Relaxed crystal structures

SrCa2Rh6P6 (Immm), relaxed in r2SCAN:
{"group": "Immm", "cell": {"a": 3.952, "b": 10.735, "c": 11.944}, "sites": [["Sr", "2a", 0, 0, 0], ["Ca", "4i", 0, 0, 0.3185], ["Rh", "4h", 0, 0.2217, 0.5], ["Rh", "8l", 0, 0.2606, 0.1673], ["P", "4g", 0, 0.3968, 0], ["P", "8l", 0, 0.355, 0.3414]]}

RaPd2P4 (I4/mmm), relaxed in r2SCAN:
{"group": "I4/mmm", "cell": {"a": 6.819, "c": 6.139}, "sites": [["Ra", "2a", 0, 0, 0], ["Pd", "4d", 0, 0.5, 0.25], ["P", "8j", 0.2712, 0.5, 0]]}

Ca3Pd4P4 (Pmmm), relaxed in r2SCAN:
{"group": "Pmmm", "cell": {"a": 4.056, "b": 4.092, "c": 12.094}, "sites": [["Ca", "1a", 0, 0, 0], ["Ca", "2r", 0, 0.5, 0.296], ["Pd", "1c", 0, 0, 0.5], ["Pd", "1h", 0.5, 0.5, 0.5], ["Pd", "2s", 0.5, 0, 0.188], ["P", "2s", 0.5, 0, 0.3819], ["P", "2t", 0.5, 0.5, 0.0929]]}

Ca3Pd4P4 (Immm), relaxed in r2SCAN:
{"group": "Immm", "cell": {"a": 13.496, "b": 6.813, "c": 4.16}, "sites": [["Ca", "2d", 0.5, 0, 0.5], ["Ca", "4e", 0.1233, 0, 0], ["Pd", "8n", 0.3269, 0.2011, 0], ["P", "4f", 0.2213, 0.5, 0], ["P", "4h", 0, 0.1756, 0.5]]}

AuSn2P (R-3m), relaxed in r2SCAN:
{"group": "R-3m", "cell": {"a": 3.847, "c": 20.741}, "sites": [["Au", "3a", 0, 0, 0], ["Sn", "6c", 0, 0, 0.2466], ["P", "3b", 0, 0, 0.5]]}

LiNdCu2P2 (P-3m1), relaxed in r2SCAN:
{"group": "P-3m1", "cell": {"a": 4.012, "c": 6.744}, "sites": [["Li", "1a", 0, 0, 0], ["Nd", "1b", 0, 0, 0.5], ["Cu", "2d", "1/3", "2/3", 0.1605], ["P", "2d", "1/3", "2/3", 0.773]]}
